Relaxed structures: P4/nmm BiOCl(001) on F-43m GaAs(100)

2 cells of BiOCl(001) on 2 of GaAs(100), with [1-10] along [001]; the film is strained by +2.6% and +2.6% in the plane and −3.4% along its normal. The learned potential PET-MAD placed the film on the substrate, for up to three pairs of terminations. DFT then relaxed up to 6 Å on each side of the interface, with the rest of the substrate held and the rest of the film rigid, and the same atoms of each slab alone.

The interface (16 As, 12 Bi, 12 Cl, 16 Ga and 12 O atoms), relaxed in r2SCAN+rVV10:
68
Lattice="3.9949 3.9949 0 -3.9949 3.9949 0 0 0 56" pbc="T T F"
Ga -3.994 3.994 7.14
As -0.006 2.286 7.235
As -0.003 5.702 7.234
Ga 1.994 1.995 8.742
Ga 1.993 5.991 8.741
As -2 3.992 10.19
As 1.999 3.991 10.189
Ga 0 0 11.597
Ga 0 3.995 11.597
As 0 1.998 13.01
As 0 5.992 13.01
Ga -1.998 1.998 14.422
Ga 1.998 1.998 14.422
As -1.998 3.995 15.835
As 1.997 3.995 15.835
Ga 0 0 17.247
Ga 0 3.995 17.247
As 0 1.998 18.66
As 0 5.992 18.66
Ga -1.998 1.998 20.072
Ga 1.998 1.998 20.072
As -1.998 3.995 21.484
As 1.997 3.995 21.484
Ga 0 0.001 22.909
Ga 0 3.996 22.894
As -0.001 2.01 24.311
As -0.001 5.982 24.311
Ga -1.998 1.999 25.744
Ga 1.996 1.999 25.744
As -2.289 3.997 27.221
As 2.285 3.997 27.222
Ga -0.002 3.997 27.566
Cl -0.001 2.119 29.599
Cl -0.002 5.88 29.597
Bi -1.992 4.002 30.903
Bi 1.987 4.002 30.903
O -0.002 0.007 32.097
O -2 2.004 32.108
O 1.995 2.004 32.107
O -0.002 4.001 32.121
Bi -0.003 2.001 33.324
Bi -0.003 6.004 33.324
Cl -2 4.001 34.614
Cl 1.995 4.001 34.614
Cl -0.002 2.004 36.698
Cl -0.002 5.999 36.698
Bi -2 4 37.99
Bi 1.995 4 37.99
O -0.002 0.006 39.208
O -1.999 2.002 39.207
O 1.996 2.002 39.207
O -0.002 4.001 39.208
Bi -0.002 2.003 40.425
Bi -0.003 5.998 40.425
Cl -2 4.001 41.715
Cl 1.995 4.001 41.715
Cl -0.002 2.004 43.8
Cl -0.002 5.999 43.8
Bi -2.01 4.004 45.1
Bi 1.985 4.004 45.1
O -0.008 0.012 46.306
O -2.005 2.005 46.311
O 1.99 2.005 46.311
O -0.008 4.007 46.306
Bi -0.019 1.998 47.521
Bi -0.02 5.994 47.521
Cl -1.996 4.011 48.854
Cl 1.999 4.011 48.854

The strained slab of P4/nmm BiOCl(001) alone (12 Bi, 12 Cl and 12 O atoms), relaxed in r2SCAN+rVV10:
36
Lattice="3.9949 3.9949 0 -3.9949 3.9949 0 0 0 33.6" pbc="T T F"
Cl 0.004 2.012 7.154
Cl 0.004 6.003 7.156
Bi -2.014 4.002 8.489
Bi 1.98 4.002 8.487
O -0.003 0.01 9.699
O -2.001 2.009 9.699
O 1.994 2.01 9.698
O -0.002 4.005 9.699
Bi -0.009 2.012 10.906
Bi -0.009 6.006 10.905
Cl -1.996 4.001 12.205
Cl 1.999 4.001 12.205
Cl 0.002 2.003 14.29
Cl 0.002 5.998 14.29
Bi -1.996 4 15.582
Bi 1.999 4 15.582
O 0.002 0.006 16.799
O -1.995 2.001 16.798
O 2 2.001 16.798
O 0.002 4.001 16.799
Bi 0.002 2.002 18.016
Bi 0.001 5.997 18.016
Cl -1.996 4.001 19.307
Cl 1.999 4.001 19.307
Cl 0.002 2.003 21.391
Cl 0.002 5.998 21.391
Bi -2.006 4.004 22.691
Bi 1.989 4.004 22.691
O -0.004 0.011 23.897
O -2.001 2.005 23.902
O 1.994 2.005 23.902
O -0.004 4.006 23.897
Bi -0.016 1.998 25.112
Bi -0.016 5.993 25.112
Cl -1.992 4.01 26.446
Cl 2.003 4.01 26.446

The interface (16 As, 12 Bi, 12 Cl, 16 Ga and 12 O atoms), relaxed in r2SCAN+rVV10:
68
Lattice="3.9949 3.9949 0 -3.9949 3.9949 0 0 0 60.48" pbc="T T F"
As 0.002 5.972 7.824
Ga -1.498 5.989 9.609
Ga 1.494 5.989 9.616
As -1.999 3.994 10.935
As 1.998 3.991 10.937
Ga 0 0.022 12.368
Ga -0.001 3.974 12.368
As 0 1.998 13.783
As 0 5.992 13.783
Ga -1.998 1.998 15.196
Ga 1.998 1.998 15.196
As -1.998 3.995 16.608
As 1.997 3.995 16.608
Ga 0 0 18.021
Ga 0 3.995 18.021
As 0 1.998 19.433
As 0 5.992 19.433
Ga -1.998 1.998 20.845
Ga 1.998 1.998 20.845
As -1.998 3.995 22.258
As 1.997 3.995 22.258
Ga 0 0 23.67
Ga 0 3.995 23.67
As 0.029 1.998 25.098
As -0.027 5.993 25.075
Ga 1.982 5.993 26.443
Ga -1.972 5.994 26.569
As -2.066 3.93 27.94
As 1.929 4.063 27.94
Ga -0.077 0.472 29.292
Ga -0.078 3.526 29.291
As 0.688 2 30.889
Cl -2.063 3.95 33.334
Cl 1.931 4.056 33.333
Bi -0.144 2.008 34.625
Bi -0.111 6.002 34.671
O 1.902 2.007 35.859
O -0.103 4.007 35.859
O 3.892 4.001 35.86
O 1.893 6.002 35.861
Bi -2.111 4.016 37.071
Bi 1.884 3.992 37.071
Cl -0.095 2.006 38.365
Cl -0.095 6.001 38.365
Cl -2.093 4.004 40.449
Cl 1.902 4.004 40.449
Bi -0.095 2.005 41.741
Bi -0.095 6 41.741
O 1.902 2.006 42.959
O -0.095 4.002 42.958
O 3.9 4.002 42.958
O 1.902 6.001 42.959
Bi -2.093 4.003 44.176
Bi 1.902 4.003 44.176
Cl -0.095 2.006 45.466
Cl -0.095 6.001 45.466
Cl -2.093 4.004 47.551
Cl 1.902 4.004 47.551
Bi -0.105 2.009 48.851
Bi -0.105 6.004 48.851
O 1.896 2.012 50.057
O -0.1 4.005 50.062
O 3.894 4.005 50.062
O 1.896 6.007 50.057
Bi -2.11 3.998 51.272
Bi 1.885 3.998 51.272
Cl -0.091 2.016 52.605
Cl -0.091 6.011 52.605
